Relaxed structures: Fm-3m Rb2S(110) on P63mc ZnO(11-20)

2 cells of Rb2S(110) on 3 of ZnO(11-20), with [1-10] along [1-100]; the film is strained by +2.6% and +1.1% in the plane and −1.6% along its normal. The learned potential PET-MAD placed the film on the substrate, for up to three pairs of terminations. DFT then relaxed up to 6 Å on each side of the interface, with the rest of the substrate held and the rest of the film rigid, and the same atoms of each slab alone.

The interface (84 O, 28 Rb, 14 S and 84 Zn atoms), relaxed in r2SCAN+rVV10:
210
Lattice="0 5.5981 0 -15.6056 0 0 0 0 53.76" pbc="T T F"
O -12.363 0.98 7.282
O -7.161 0.98 7.282
O -1.959 0.98 7.282
O -14.964 4.628 7.285
O -9.762 4.628 7.285
O -4.56 4.628 7.285
Zn -10.541 0.711 7.528
Zn -5.339 0.711 7.528
Zn -0.137 0.711 7.528
Zn -13.14 4.895 7.53
Zn -7.938 4.895 7.53
Zn -2.737 4.895 7.53
O -14.975 1.843 8.904
O -9.773 1.843 8.904
O -4.571 1.843 8.904
Zn -13.005 1.911 8.853
Zn -7.803 1.911 8.853
Zn -2.601 1.911 8.853
Zn -10.404 3.692 8.851
Zn -5.202 3.692 8.851
Zn 0 3.692 8.851
O -12.373 3.761 8.903
O -7.171 3.761 8.903
O -1.97 3.761 8.903
O -12.387 0.95 10.5
Zn -10.413 0.916 10.534
O -7.186 0.95 10.5
Zn -5.211 0.916 10.534
O -1.984 0.95 10.5
Zn -0.009 0.916 10.534
O -14.988 4.651 10.501
Zn -13.013 4.683 10.535
O -9.786 4.651 10.501
Zn -7.811 4.683 10.535
O -4.584 4.651 10.501
Zn -2.61 4.683 10.535
O -14.978 1.866 12.123
Zn -13.003 1.866 12.123
O -9.776 1.866 12.123
Zn -7.801 1.866 12.123
O -4.574 1.866 12.123
Zn -2.599 1.866 12.123
Zn -15.604 3.732 12.123
O -12.377 3.732 12.123
Zn -10.402 3.732 12.123
O -7.175 3.732 12.123
Zn -5.2 3.732 12.123
O -1.974 3.732 12.123
Zn -15.604 0.933 13.739
O -12.377 0.933 13.739
Zn -10.402 0.933 13.739
O -7.175 0.933 13.739
Zn -5.2 0.933 13.739
O -1.974 0.933 13.739
O -14.978 4.665 13.739
Zn -13.003 4.665 13.739
O -9.776 4.665 13.739
Zn -7.801 4.665 13.739
O -4.574 4.665 13.739
Zn -2.599 4.665 13.739
O -14.978 1.866 15.355
Zn -13.003 1.866 15.355
O -9.776 1.866 15.355
Zn -7.801 1.866 15.355
O -4.574 1.866 15.355
Zn -2.599 1.866 15.355
Zn -15.604 3.732 15.355
O -12.377 3.732 15.355
Zn -10.402 3.732 15.355
O -7.175 3.732 15.355
Zn -5.2 3.732 15.355
O -1.974 3.732 15.355
Zn -15.604 0.933 16.971
O -12.377 0.933 16.971
Zn -10.402 0.933 16.971
O -7.175 0.933 16.971
Zn -5.2 0.933 16.971
O -1.974 0.933 16.971
O -14.978 4.665 16.971
Zn -13.003 4.665 16.971
O -9.776 4.665 16.971
Zn -7.801 4.665 16.971
O -4.574 4.665 16.971
Zn -2.599 4.665 16.971
O -14.978 1.866 18.587
Zn -13.003 1.866 18.587
O -9.776 1.866 18.587
Zn -7.801 1.866 18.587
O -4.574 1.866 18.587
Zn -2.599 1.866 18.587
Zn -15.604 3.732 18.587
O -12.377 3.732 18.587
Zn -10.402 3.732 18.587
O -7.175 3.732 18.587
Zn -5.2 3.732 18.587
O -1.974 3.732 18.587
Zn -15.604 0.933 20.203
O -12.377 0.933 20.203
Zn -10.402 0.933 20.203
O -7.175 0.933 20.203
Zn -5.2 0.933 20.203
O -1.974 0.933 20.203
O -14.978 4.665 20.203
Zn -13.003 4.665 20.203
O -9.776 4.665 20.203
Zn -7.801 4.665 20.203
O -4.574 4.665 20.203
Zn -2.599 4.665 20.203
O -14.978 1.866 21.819
Zn -13.003 1.866 21.819
O -9.776 1.866 21.819
Zn -7.801 1.866 21.819
O -4.574 1.866 21.819
Zn -2.599 1.866 21.819
Zn -15.604 3.732 21.819
O -12.377 3.732 21.819
Zn -10.402 3.732 21.819
O -7.175 3.732 21.819
Zn -5.2 3.732 21.819
O -1.974 3.732 21.819
Zn -15.592 0.942 23.44
Zn -10.428 0.927 23.422
O -7.165 0.916 23.404
Zn -5.191 0.899 23.418
O -1.965 0.928 23.422
O -14.968 4.681 23.404
Zn -12.994 4.698 23.418
O -9.768 4.669 23.423
Zn -7.789 4.655 23.44
Zn -2.626 4.67 23.423
O -12.399 0.976 23.472
O -4.596 4.621 23.473
O -9.792 1.828 25.049
O -4.566 1.8 25.034
Zn -7.821 1.871 24.962
Zn -2.598 1.893 25
Zn -10.4 3.703 25
Zn -0.018 3.725 24.962
O -12.368 3.796 25.034
O -1.989 3.768 25.049
O -14.99 1.866 25.064
Zn -13.005 1.932 25.121
O -7.187 3.73 25.064
Zn -5.203 3.664 25.121
Zn -5.194 0.785 26.633
O -7.167 0.949 26.59
O -14.97 4.646 26.59
Zn -12.997 4.809 26.634
Zn -10.438 0.812 26.654
Zn -15.599 0.883 26.697
O -1.977 1.022 26.674
O -9.78 4.572 26.674
Zn -7.796 4.712 26.697
Zn -2.635 4.782 26.655
O -12.383 1.083 26.78
O -4.58 4.511 26.78
Zn -7.883 2.233 27.821
Zn -0.08 3.361 27.821
Zn -2.894 2.291 27.907
Zn -10.697 3.303 27.906
O -4.611 1.689 28.203
O -9.662 1.774 28.194
O -1.859 3.821 28.194
O -12.414 3.904 28.203
O -14.957 1.733 28.322
O -7.154 3.862 28.323
Zn -13.03 2.025 28.562
Zn -5.227 3.568 28.562
Rb -2.306 0.175 30.193
Rb -10.107 5.418 30.191
Rb -6.345 0.609 30.293
Rb -14.149 4.982 30.292
S -12.35 1.974 30.716
S -4.548 3.617 30.717
S -8.436 0.126 33.024
S -0.633 5.462 33.025
Rb -14.412 2.599 33.129
Rb -10.362 2.815 33.078
Rb -2.559 2.773 33.078
Rb -6.61 2.989 33.13
S -12.344 2.789 35.724
S -4.541 2.789 35.724
Rb -14.272 5.593 35.723
Rb -10.419 5.593 35.723
Rb -6.47 5.593 35.723
Rb -2.616 5.593 35.723
Rb -14.32 2.794 38.408
Rb -10.371 2.793 38.408
Rb -6.517 2.794 38.408
Rb -2.568 2.793 38.408
S -8.442 5.588 38.409
S -0.639 5.588 38.409
S -12.344 2.789 41.094
S -4.541 2.789 41.094
Rb -14.272 5.593 41.092
Rb -10.419 5.593 41.093
Rb -6.47 5.593 41.092
Rb -2.616 5.593 41.093
Rb -14.354 2.794 43.721
Rb -10.339 2.795 43.727
Rb -6.551 2.794 43.721
Rb -2.536 2.795 43.727
S -8.45 5.595 43.882
S -0.647 5.595 43.882
S -12.354 2.796 46.263
S -4.551 2.796 46.263
Rb -14.164 0.001 46.5
Rb -6.361 0.001 46.5
Rb -10.545 5.594 46.492
Rb -2.742 5.594 46.492

The strained slab of Fm-3m Rb2S(110) alone (28 Rb and 14 S atoms), relaxed in r2SCAN+rVV10:
42
Lattice="0 5.5981 0 -15.6056 0 0 0 0 30.24" pbc="T T F"
Rb -14.224 0 7.031
Rb -10.606 5.595 7.038
Rb -6.438 5.582 7.037
Rb -2.819 5.58 7.035
S -12.419 2.797 7.264
S -4.628 2.782 7.264
S -8.52 5.59 9.659
S -0.718 5.587 9.651
Rb -14.429 2.786 9.801
Rb -10.409 2.793 9.803
Rb -6.625 2.79 9.81
Rb -2.605 2.786 9.793
S -12.414 2.783 12.434
S -4.612 2.783 12.434
Rb -14.343 5.586 12.432
Rb -10.489 5.586 12.432
Rb -6.54 5.586 12.432
Rb -2.687 5.586 12.432
Rb -14.391 2.787 15.117
Rb -10.442 2.787 15.117
Rb -6.588 2.787 15.117
Rb -2.639 2.787 15.117
S -8.513 5.582 15.118
S -0.71 5.582 15.118
S -12.414 2.783 17.803
S -4.612 2.783 17.803
Rb -14.343 5.586 17.802
Rb -10.489 5.586 17.802
Rb -6.54 5.586 17.802
Rb -2.687 5.586 17.802
Rb -14.424 2.787 20.43
Rb -10.409 2.788 20.436
Rb -6.622 2.787 20.43
Rb -2.607 2.788 20.436
S -8.52 5.588 20.591
S -0.718 5.588 20.591
S -12.425 2.79 22.972
S -4.622 2.79 22.972
Rb -14.235 5.592 23.209
Rb -10.616 5.588 23.201
Rb -6.432 5.592 23.209
Rb -2.813 5.588 23.201
